Relaxed structures from a DFT study of the gas-phase ligand exchange TaCl5 + SiH3N(CH3)2 → Ta(N(CH3)2)Cl4 + SiH3Cl

They can include metastable forms and fragments. Learned potentials proposed many of the starting structures.

The reactants' complex (2 C, 5 Cl, 9 H, 1 N, 1 Si and 1 Ta atoms, singlet), relaxed in ωB97X-D3(BJ):
19
pbc="F F F"
Ta 1.089 1.653 -0.488
Cl 1.715 0.48 -2.408
Cl 2.844 0.606 0.62
Cl 2.279 3.528 -0.972
Cl -0.806 2.352 -1.64
Cl 0.255 2.511 1.51
C -1.678 0.057 0.289
H -1.814 0.907 0.97
H -2.099 0.317 -0.688
H -2.211 -0.818 0.693
N -0.223 -0.261 0.16
C 0.209 -0.837 1.47
H -0.49 -1.633 1.77
H 1.218 -1.255 1.387
H 0.213 -0.053 2.238
Si -0.114 -1.611 -1.036
H -0.687 -1.173 -2.32
H -0.976 -2.676 -0.455
H 1.276 -2.094 -1.1
